Relaxed structures: Pbam Ru5Si3(010) on Fm-3m TiN(100)

3 cells of Ru5Si3(010) on 7 of TiN(100), with [10-1] along [01-3]; the film is strained by +3.3% and −3.7% in the plane and +0.6% along its normal. The learned potential PET-MAD placed the film on the substrate, for up to three pairs of terminations. DFT then relaxed up to 6 Å on each side of the interface, with the rest of the substrate held and the rest of the film rigid, and the same atoms of each slab alone.

The interface (42 N, 45 Ru, 27 Si and 42 Ti atoms), relaxed in r2SCAN+rVV10:
156
Lattice="2.9929 5.9858 0 -8.9787 2.9929 0 0 0 40.32" pbc="T T F"
N -8.977 2.993 7.287
N -5.984 2.993 7.287
N -2.991 2.993 7.287
N 0.001 2.993 7.287
N -5.984 5.985 7.287
N -2.991 5.985 7.287
N 0.001 5.985 7.287
Ti -1.496 1.494 7.469
Ti -7.482 4.487 7.469
Ti -4.489 4.487 7.469
Ti -1.496 4.487 7.469
Ti 1.497 4.487 7.469
Ti -4.489 7.48 7.469
Ti -1.496 7.48 7.469
N -1.497 1.495 9.45
Ti -5.988 2.991 9.47
Ti -2.995 2.991 9.47
Ti -0.002 2.991 9.47
N -7.482 4.488 9.45
N -4.49 4.488 9.45
N -1.497 4.488 9.45
N 1.496 4.488 9.45
Ti -5.988 5.984 9.47
Ti -2.995 5.984 9.47
Ti -0.002 5.984 9.47
Ti 2.991 5.984 9.47
N -4.49 7.481 9.45
N -1.497 7.481 9.45
Ti -1.499 1.496 11.55
N -5.986 2.992 11.58
N -2.993 2.992 11.58
N 0 2.992 11.58
Ti -7.485 4.489 11.55
Ti -4.492 4.489 11.55
Ti -1.499 4.489 11.55
Ti 1.494 4.489 11.55
N -5.986 5.984 11.58
N -2.993 5.985 11.58
N 0 5.984 11.58
N 2.992 5.984 11.58
Ti -4.492 7.482 11.55
Ti -1.499 7.482 11.55
N -4.488 4.489 13.641
Ti 0.002 0.012 13.699
N -1.498 1.498 13.683
Ti -5.981 2.997 13.676
Ti -2.988 2.997 13.675
Ti -0.004 2.995 13.671
N -7.486 4.492 13.663
N -1.495 4.487 13.669
N 1.492 4.491 13.667
Ti -5.999 5.987 13.689
Ti -2.996 5.979 13.682
Ti -0.004 5.978 13.7
N -4.494 7.484 13.67
N -1.499 7.48 13.671
Ti -4.498 4.46 15.733
N 0.001 0.006 15.822
Ti -1.486 1.522 15.797
N -5.993 2.997 15.821
N -2.998 2.98 15.821
N 0.012 2.997 15.848
Ti -7.49 4.512 15.757
Ti -1.498 4.451 15.783
Ti 1.478 4.495 15.775
N -5.985 5.995 15.784
N -2.993 5.976 15.804
N -0.006 5.984 15.835
Ti -4.478 7.502 15.756
Ti -1.49 7.477 15.774
N -1.497 1.511 17.84
N -4.477 4.489 17.774
Ti -5.936 6.001 17.832
N -1.521 7.453 17.842
Ti -5.966 2.992 17.941
Ti -8.938 3.053 17.883
N -1.495 4.401 17.931
N 1.498 4.524 17.911
Ti -3.089 5.944 17.865
Ti -0.025 5.983 17.894
N -4.487 7.497 17.874
Ti -3.046 2.972 18.013
N -7.447 4.516 17.967
Ti 0.063 2.936 18.2
Si -1.628 4.386 19.84
Ru -1.785 6.903 19.835
Ru -1.576 1.427 19.863
Si 1.811 4.731 19.867
Ru -6.571 5.091 20.043
Ru -4.758 7.424 19.954
Si -5.991 2.85 20.524
Ru -3.588 3.289 20.698
Ru 0.242 3.428 20.998
Si -8.445 4.053 21.035
Si -4.113 5.587 21.292
Si -0.231 6.783 21.501
Ru -1.879 4.997 22.108
Ru 1.867 5.778 22.072
Ru -5.684 4.04 22.402
Ru -6.341 6.451 22.419
Ru -1.72 2.418 22.513
Ru -2.743 7.404 22.489
Si 0.24 3.99 23.444
Ru -8.227 4.459 23.488
Si -4.794 8.041 23.54
Si -3.754 2.986 23.55
Ru -4.11 5.42 23.811
Ru -0.216 6.391 23.785
Si -1.327 1.756 24.794
Ru -5.922 3.203 24.821
Ru -1.844 4.205 24.779
Ru 2.101 5.211 24.785
Si -6.391 5.74 24.754
Si -2.34 6.769 24.83
Ru -3.53 2.051 25.879
Ru 0.461 3.049 25.879
Ru -4.527 7.039 25.879
Si -7.984 3.424 26.096
Si -3.993 4.422 26.096
Si -0.003 5.42 26.096
Ru -1.216 0.951 27.015
Ru -6.204 4.941 27.015
Ru -2.214 5.939 27.015
Ru -5.705 2.447 27.475
Ru -1.715 3.445 27.475
Ru -6.703 7.436 27.475
Si -3.494 1.927 28.394
Si 0.497 2.925 28.394
Si -4.492 6.916 28.394
Ru -8.018 3.556 28.568
Ru -4.027 4.553 28.568
Ru -0.037 5.551 28.568
Si -5.861 3.246 29.69
Si -1.871 4.244 29.69
Si 2.12 5.241 29.69
Ru -1.374 1.713 29.769
Ru -6.363 5.704 29.769
Ru -2.372 6.701 29.769
Ru -3.703 2.882 30.737
Ru 0.287 3.88 30.737
Ru -4.701 7.87 30.737
Si -8.2 4.406 30.85
Si -4.21 5.404 30.85
Si -0.219 6.402 30.85
Ru -6.018 3.893 31.987
Ru -2.027 4.89 31.987
Ru 1.963 5.888 31.987
Ru -1.522 2.496 32.401
Ru -6.51 6.487 32.401
Ru -2.519 7.484 32.401
Ru 0.681 1.959 33.1
Si -3.812 3.526 33.091
Si 0.178 4.524 33.091
Ru -4.307 5.95 33.1
Ru -0.316 6.948 33.1
Si -4.81 8.515 33.091

The strained slab of Pbam Ru5Si3(010) alone (45 Ru and 27 Si atoms), relaxed in r2SCAN+rVV10:
72
Lattice="2.9929 5.9858 0 -8.9787 2.9929 0 0 0 26.88" pbc="T T F"
Si -5.845 3.133 6.848
Si -1.851 4.131 6.849
Si 2.135 5.127 6.849
Ru -1.255 1.637 6.941
Ru -6.237 5.628 6.942
Ru -2.25 6.628 6.941
Ru -3.68 3.008 7.761
Ru 0.313 3.996 7.763
Ru -4.678 7.995 7.761
Si 0.817 1.662 8.159
Si -4.168 5.66 8.163
Si -0.182 6.658 8.162
Ru -5.963 4 9.084
Ru -1.969 4.999 9.083
Ru 2.017 5.995 9.082
Ru -1.536 2.515 9.489
Ru -6.52 6.507 9.489
Ru -2.533 7.504 9.489
Si -3.739 3.067 10.301
Si 0.252 4.066 10.3
Si -4.737 8.058 10.301
Ru -8.168 4.436 10.604
Ru -4.176 5.432 10.605
Ru -0.187 6.431 10.606
Si -1.342 1.773 11.718
Ru -5.833 3.261 11.723
Ru -1.841 4.259 11.722
Ru 2.148 5.256 11.723
Si -6.33 5.763 11.718
Si -2.34 6.761 11.718
Ru -3.503 2.077 12.786
Ru 0.488 3.075 12.786
Ru -4.5 7.065 12.786
Si -7.957 3.45 13.002
Si -3.966 4.448 13.002
Si 0.024 5.446 13.002
Ru -1.189 0.977 13.921
Ru -6.177 4.967 13.921
Ru -2.187 5.965 13.921
Ru -5.678 2.473 14.381
Ru -1.687 3.471 14.381
Ru -6.676 7.462 14.381
Si -3.467 1.954 15.3
Si 0.524 2.951 15.3
Si -4.465 6.942 15.3
Ru -7.991 3.582 15.475
Ru -4 4.58 15.475
Ru -0.01 5.577 15.475
Si -5.834 3.272 16.597
Si -1.844 4.27 16.597
Si 2.147 5.268 16.597
Ru -1.347 1.739 16.675
Ru -6.335 5.73 16.675
Ru -2.345 6.728 16.675
Ru -3.676 2.908 17.644
Ru 0.314 3.906 17.644
Ru -4.674 7.897 17.644
Si -8.173 4.433 17.756
Si -4.183 5.43 17.756
Si -0.192 6.428 17.756
Ru -5.991 3.919 18.894
Ru -2 4.917 18.894
Ru 1.99 5.914 18.894
Ru -1.495 2.522 19.308
Ru -6.483 6.513 19.308
Ru -2.492 7.51 19.308
Ru 0.709 1.986 20.007
Si -3.785 3.552 19.997
Si 0.205 4.55 19.997
Ru -4.28 5.976 20.007
Ru -0.289 6.974 20.007
Si -4.783 8.541 19.997

The interface (42 N, 45 Ru, 27 Si and 42 Ti atoms), relaxed in r2SCAN+rVV10:
156
Lattice="2.9929 5.9858 0 -8.9787 2.9929 0 0 0 40.32" pbc="T T F"
N -8.977 2.993 7.21
N -5.984 2.993 7.21
N -2.991 2.993 7.21
N 0.001 2.993 7.21
N -5.984 5.985 7.21
N -2.991 5.985 7.21
N 0.001 5.985 7.21
Ti -1.496 1.494 7.392
Ti -7.482 4.487 7.392
Ti -4.489 4.487 7.392
Ti -1.496 4.487 7.392
Ti 1.497 4.487 7.392
Ti -4.489 7.48 7.392
Ti -1.496 7.48 7.392
N -1.497 1.495 9.373
Ti -5.988 2.991 9.393
Ti -2.995 2.991 9.393
Ti -0.002 2.991 9.393
N -7.482 4.488 9.373
N -4.49 4.488 9.373
N -1.497 4.488 9.373
N 1.496 4.488 9.373
Ti -5.988 5.984 9.393
Ti -2.995 5.984 9.393
Ti -0.002 5.984 9.393
Ti 2.991 5.984 9.393
N -4.49 7.481 9.373
N -1.497 7.481 9.373
Ti -1.499 1.496 11.473
N -5.986 2.992 11.503
N -2.993 2.992 11.503
N 0 2.992 11.503
Ti -7.485 4.489 11.473
Ti -4.492 4.489 11.473
Ti -1.499 4.489 11.473
Ti 1.494 4.489 11.473
N -5.986 5.984 11.503
N -2.993 5.985 11.503
N 0 5.984 11.503
N 2.992 5.984 11.503
Ti -4.492 7.482 11.473
Ti -1.499 7.482 11.473
N -1.504 1.495 13.596
Ti -5.981 2.993 13.599
Ti -2.995 3.002 13.629
Ti -0.006 3.005 13.6
N -7.488 4.485 13.554
N -4.49 4.49 13.587
N -1.504 4.489 13.609
N 1.492 4.491 13.583
Ti -5.992 5.978 13.615
Ti -2.995 5.975 13.61
Ti -0.012 5.974 13.617
Ti 2.987 5.984 13.598
N -4.49 7.479 13.589
N -1.498 7.479 13.607
Ti -7.502 4.525 15.627
Ti -1.498 1.517 15.692
N -5.992 2.987 15.723
Ti -4.475 4.47 15.693
Ti -1.497 4.486 15.74
Ti 1.452 4.477 15.682
N -5.986 5.983 15.715
N 2.983 5.985 15.692
Ti -4.484 7.471 15.678
Ti -1.504 7.457 15.719
N -2.994 2.987 15.765
N -0.016 3.001 15.763
N -3.001 5.977 15.776
N -0.003 5.986 15.773
Ti -8.905 3.035 17.741
N -7.481 4.497 17.677
N -1.485 1.505 17.82
Ti -6.078 3.01 17.811
N -4.479 4.463 17.838
N 1.483 4.47 17.787
Ti -6.012 5.942 17.784
N -4.519 7.468 17.781
N -1.511 7.459 17.783
Ti -3.011 2.908 17.871
N -1.516 4.516 17.923
Ti 0.019 6.06 17.907
Ti 0.039 2.887 18.019
Ti -3.069 6.076 17.96
Si 1.709 4.651 19.637
Si -4.616 4.065 19.724
Ru -1.001 0.984 19.834
Ru -4.964 1.713 19.787
Si -1.565 4.609 19.752
Ru -4.751 7.862 19.846
Ru -6.197 5.633 20.43
Ru 0.169 3.25 20.66
Ru -2.749 2.855 20.788
Ru -3.363 5.605 21.024
Ru -0.124 6.02 21.017
Ru -7.705 3.945 21.204
Ru 2.432 5.132 22.037
Ru -5.152 3.472 22.119
Si -0.896 1.709 22.246
Si -1.856 7.087 22.254
Si -5.648 5.974 22.549
Ru -1.344 4.171 22.597
Ru -3.025 2.062 23.443
Si -3.488 4.674 23.415
Si 0.505 5.612 23.417
Ru -3.931 7.255 23.398
Ru 1.019 3.065 23.472
Si -7.374 3.683 23.498
Ru -0.634 0.833 24.453
Ru -5.587 4.914 24.579
Ru -1.66 5.955 24.574
Si -5.063 2.337 24.832
Si -6.112 7.298 24.822
Si -1.073 3.215 24.858
Ru -7.302 2.833 25.676
Ru -3.311 3.831 25.676
Ru 0.679 4.829 25.676
Ru -2.812 1.337 26.136
Ru -7.801 5.328 26.136
Ru -3.81 6.325 26.136
Si -0.601 0.817 27.055
Si -5.589 4.808 27.055
Si -1.599 5.805 27.055
Ru -5.125 2.437 27.273
Ru -1.135 3.435 27.273
Ru -6.123 7.426 27.273
Si -2.966 2.117 28.34
Si 1.024 3.115 28.34
Ru -7.459 3.599 28.347
Ru -3.469 4.597 28.347
Ru 0.522 5.594 28.347
Si -3.964 7.105 28.34
Ru -0.811 1.791 29.434
Ru -5.799 5.781 29.434
Ru -1.808 6.779 29.434
Si -5.362 3.424 29.752
Si -1.371 4.422 29.752
Si 2.62 5.419 29.752
Ru -3.141 2.854 30.565
Ru 0.849 3.852 30.565
Ru -4.139 7.842 30.565
Ru -7.593 4.347 30.97
Ru -3.602 5.345 30.97
Ru 0.388 6.342 30.97
Si -0.803 2.011 31.881
Si -5.791 6.002 31.881
Si -1.8 7 31.881
Ru -5.296 3.362 32.266
Ru -1.306 4.36 32.266
Ru -6.294 8.351 32.266
Ru -2.857 1.977 33.126
Ru 1.134 2.974 33.126
Ru -3.854 6.965 33.126
Si -7.457 3.491 33.189
Si -3.467 4.489 33.189
Si 0.524 5.487 33.189

The strained slab of Pbam Ru5Si3(010) alone (45 Ru and 27 Si atoms), relaxed in r2SCAN+rVV10:
72
Lattice="2.9929 5.9858 0 -8.9787 2.9929 0 0 0 26.88" pbc="T T F"
Ru -0.958 2.331 6.844
Ru -5.946 6.322 6.844
Ru -1.956 7.32 6.844
Si -5.442 3.857 6.865
Si -1.452 4.854 6.865
Si 2.539 5.852 6.865
Ru -3.168 2.934 7.652
Ru 0.823 3.932 7.652
Ru -4.166 7.922 7.652
Ru -7.653 4.331 7.973
Ru -3.662 5.329 7.973
Ru 0.328 6.326 7.973
Si -0.846 1.777 9.111
Si -5.834 5.768 9.111
Si -1.843 6.765 9.111
Ru -5.328 3.232 9.233
Ru -1.338 4.23 9.233
Ru -6.326 8.22 9.233
Ru -3.001 2.114 10.215
Ru 0.99 3.112 10.215
Ru -3.998 7.102 10.215
Si -7.489 3.637 10.26
Si -3.499 4.635 10.26
Si 0.492 5.632 10.26
Ru -0.662 0.918 11.377
Ru -5.65 4.909 11.377
Ru -1.66 5.906 11.377
Si -5.11 2.284 11.645
Si -1.119 3.281 11.645
Si -6.107 7.272 11.645
Ru -7.332 2.829 12.489
Ru -3.342 3.827 12.489
Ru 0.649 4.824 12.489
Ru -2.842 1.333 12.949
Ru 1.148 2.33 12.949
Ru -3.84 6.321 12.949
Si -0.631 0.813 13.868
Si -5.62 4.804 13.868
Si -1.629 5.801 13.868
Ru -5.156 2.433 14.086
Ru -1.165 3.431 14.086
Ru -6.153 7.422 14.086
Si -2.997 2.113 15.153
Si 0.994 3.11 15.153
Ru -7.49 3.595 15.161
Ru -3.499 4.593 15.161
Ru 0.492 5.59 15.161
Si -3.994 7.101 15.153
Ru -0.841 1.786 16.247
Ru -5.829 5.777 16.247
Ru -1.838 6.775 16.247
Si -5.392 3.42 16.565
Si -1.401 4.418 16.565
Si 2.589 5.415 16.565
Ru -3.171 2.85 17.378
Ru 0.819 3.848 17.378
Ru -4.169 7.838 17.378
Ru -7.623 4.343 17.783
Ru -3.632 5.341 17.783
Ru 0.358 6.338 17.783
Si -0.833 2.007 18.694
Si -5.821 5.998 18.694
Si -1.831 6.996 18.694
Ru -5.327 3.358 19.079
Ru -1.336 4.356 19.079
Ru 2.655 5.354 19.079
Ru -2.887 1.972 19.939
Ru 1.104 2.97 19.939
Ru -3.884 6.961 19.939
Si -7.487 3.487 20.002
Si -3.497 4.485 20.002
Si 0.494 5.483 20.002

The interface (42 N, 45 Ru, 27 Si and 42 Ti atoms), relaxed in r2SCAN+rVV10:
156
Lattice="2.9929 5.9858 0 -8.9787 2.9929 0 0 0 40.32" pbc="T T F"
N -8.977 2.993 7.137
N -5.984 2.993 7.137
N -2.991 2.993 7.137
N 0.001 2.993 7.137
N -5.984 5.985 7.137
N -2.991 5.985 7.137
N 0.001 5.985 7.137
Ti -1.496 1.494 7.319
Ti -7.482 4.487 7.319
Ti -4.489 4.487 7.319
Ti -1.496 4.487 7.319
Ti 1.497 4.487 7.319
Ti -4.489 7.48 7.319
Ti -1.496 7.48 7.319
N -1.497 1.495 9.3
Ti -5.988 2.991 9.32
Ti -2.995 2.991 9.32
Ti -0.002 2.991 9.32
N -7.482 4.488 9.3
N -4.49 4.488 9.3
N -1.497 4.488 9.3
N 1.496 4.488 9.3
Ti -5.988 5.984 9.32
Ti -2.995 5.984 9.32
Ti -0.002 5.984 9.32
Ti 2.991 5.984 9.32
N -4.49 7.481 9.3
N -1.497 7.481 9.3
Ti -1.499 1.496 11.4
N -5.986 2.992 11.43
N -2.993 2.992 11.43
N 0 2.992 11.43
Ti -7.485 4.489 11.4
Ti -4.492 4.489 11.4
Ti -1.499 4.489 11.4
Ti 1.494 4.489 11.4
N -5.986 5.984 11.43
N -2.993 5.985 11.43
N 0 5.984 11.43
N 2.992 5.984 11.43
Ti -4.492 7.482 11.4
Ti -1.499 7.482 11.4
N -1.498 1.495 13.536
Ti -5.994 2.995 13.5
Ti -0.007 2.987 13.527
N -7.493 4.489 13.509
N -4.495 4.491 13.492
N -1.498 4.485 13.537
N 1.49 4.492 13.545
Ti -6.004 5.982 13.55
Ti -2.989 5.994 13.544
Ti 0.003 5.986 13.531
N -4.493 7.484 13.501
N -1.497 7.481 13.504
Ti 0.002 0.011 13.552
Ti -2.997 2.986 13.555
N -5.993 2.992 15.612
N -3.001 2.992 15.643
Ti -7.473 4.492 15.633
Ti -4.52 4.471 15.591
N -3.004 5.98 15.642
Ti -4.481 7.518 15.612
Ti -1.528 7.474 15.624
N -0.007 0.004 15.697
Ti -1.505 1.48 15.664
N -0.006 2.985 15.725
Ti -1.461 4.483 15.665
Ti 1.462 4.494 15.685
N -5.988 5.997 15.66
N -0.015 5.988 15.707
N -4.52 1.515 17.679
Ti -3.127 3.014 17.657
N -7.437 4.486 17.685
N -4.524 4.463 17.663
N -1.503 4.465 17.75
N 1.481 4.499 17.708
Ti -5.928 5.944 17.698
Ti -3.046 6.005 17.694
N -4.467 7.506 17.685
N -1.539 1.484 17.786
Ti -8.868 2.994 17.809
Ti 0.073 2.979 18.036
Ti -0.081 5.946 17.965
Ti -5.988 2.973 18.158
Si -1.664 1.599 19.644
Ru 1.788 4.641 19.688
Ru -1.943 4.132 19.777
Si -6.753 5.32 20.249
Si -2.473 6.633 20.153
Ru -6.048 3.03 20.649
Si -3.719 2.734 20.734
Ru 0.272 1.042 20.797
Si -4.995 7.63 20.797
Ru -0.218 6.265 20.886
Si 0.059 3.555 20.954
Ru -4.383 5.343 20.993
Ru -1.753 2.471 22.087
Si -2.279 4.821 22.201
Ru -6.744 6.668 22.24
Ru -2.632 7.112 22.445
Si 1.699 6.133 22.516
Si -6.3 4.382 22.639
Ru -4.139 3.438 23.112
Ru -4.871 8.502 23.098
Ru -0.105 4.467 23.19
Ru 0.458 1.964 23.685
Ru -4.631 5.949 23.706
Ru -0.408 7 23.713
Si -1.734 2.551 24.64
Ru -2.271 4.919 24.729
Ru 1.828 5.771 24.841
Si -6.749 6.399 24.754
Si -2.726 7.477 24.789
Ru -6.21 3.829 24.918
Ru -3.878 2.679 25.926
Ru 0.113 3.677 25.926
Si -8.368 4.177 25.925
Si -4.377 5.174 25.925
Si -0.387 6.172 25.925
Ru -4.875 7.667 25.926
Ru -1.548 1.503 27.018
Ru -6.536 5.494 27.018
Ru -2.545 6.492 27.018
Si -6.001 2.877 27.235
Si -2.011 3.874 27.235
Si 1.98 4.872 27.235
Ru -8.213 3.396 28.153
Ru -4.222 4.394 28.153
Ru -0.231 5.391 28.153
Ru -3.73 1.907 28.608
Ru 0.26 2.905 28.608
Ru -4.728 6.895 28.608
Si -1.526 1.372 29.513
Si -6.514 5.363 29.513
Si -2.524 6.36 29.513
Ru -6.036 2.977 29.802
Ru -2.045 3.975 29.802
Ru 1.946 4.973 29.802
Ru 0.58 1.201 30.782
Si -3.877 2.731 30.802
Si 0.113 3.729 30.802
Ru -4.408 5.191 30.782
Ru -0.417 6.189 30.782
Si -4.875 7.719 30.802
Ru -1.715 2.258 32.059
Ru -6.703 6.249 32.059
Ru -2.713 7.246 32.059
Si -6.245 3.863 32.163
Si -2.254 4.86 32.163
Si 1.736 5.858 32.163
Ru -4.056 3.42 33.029
Ru -0.065 4.418 33.029
Ru -5.053 8.408 33.029
Ru 0.475 1.885 33.233
Ru -4.514 5.876 33.233
Ru -0.523 6.873 33.233

The strained slab of Pbam Ru5Si3(010) alone (45 Ru and 27 Si atoms), relaxed in r2SCAN+rVV10:
72
Lattice="2.9929 5.9858 0 -8.9787 2.9929 0 0 0 26.88" pbc="T T F"
Si -1.622 1.551 6.791
Si -6.61 5.542 6.791
Si -2.62 6.539 6.791
Ru -6.074 3.074 6.888
Ru -2.084 4.072 6.888
Ru 1.907 5.069 6.888
Si -3.912 2.713 7.804
Si 0.078 3.711 7.803
Si -4.91 7.702 7.803
Ru 0.566 1.257 7.875
Ru -4.423 5.248 7.875
Ru -0.432 6.246 7.875
Ru -1.76 2.375 9.052
Ru -6.748 6.365 9.052
Ru -2.757 7.363 9.053
Si -6.27 3.972 9.17
Si -2.279 4.969 9.169
Si 1.711 5.967 9.17
Ru -4.07 3.515 10.077
Ru -0.079 4.513 10.077
Ru -5.068 8.503 10.077
Ru 0.424 2.014 10.532
Ru -4.564 6.005 10.532
Ru -0.574 7.002 10.532
Si -1.772 2.487 11.544
Si -6.76 6.478 11.544
Si -2.77 7.475 11.544
Ru -6.246 3.874 11.671
Ru -2.255 4.871 11.671
Ru 1.735 5.869 11.671
Si 0.575 1.217 12.757
Ru -3.913 2.712 12.757
Ru 0.077 3.71 12.757
Si -4.413 5.208 12.757
Si -0.422 6.205 12.757
Ru -4.911 7.7 12.757
Ru -1.583 1.536 13.85
Ru -6.571 5.527 13.85
Ru -2.581 6.525 13.85
Si -6.037 2.91 14.066
Si -2.046 3.907 14.066
Si 1.944 4.905 14.066
Ru -8.248 3.429 14.985
Ru -4.257 4.427 14.985
Ru -0.267 5.425 14.985
Ru -3.766 1.94 15.44
Ru 0.225 2.938 15.44
Ru -4.763 6.928 15.44
Si -1.562 1.405 16.344
Si -6.55 5.396 16.344
Si -2.559 6.393 16.344
Ru -6.071 3.01 16.634
Ru -2.081 4.008 16.634
Ru 1.91 5.006 16.634
Ru 0.545 1.234 17.614
Si -3.913 2.764 17.634
Si 0.078 3.762 17.634
Ru -4.444 5.224 17.614
Ru -0.453 6.222 17.614
Si -4.911 7.752 17.634
Ru -1.751 2.291 18.891
Ru -6.739 6.282 18.891
Ru -2.748 7.279 18.891
Si -6.28 3.896 18.994
Si -2.29 4.894 18.994
Si 1.701 5.891 18.994
Ru -4.091 3.453 19.861
Ru -0.101 4.451 19.861
Ru -5.089 8.441 19.861
Ru 0.439 1.918 20.065
Ru -4.549 5.909 20.065
Ru -0.559 6.907 20.065
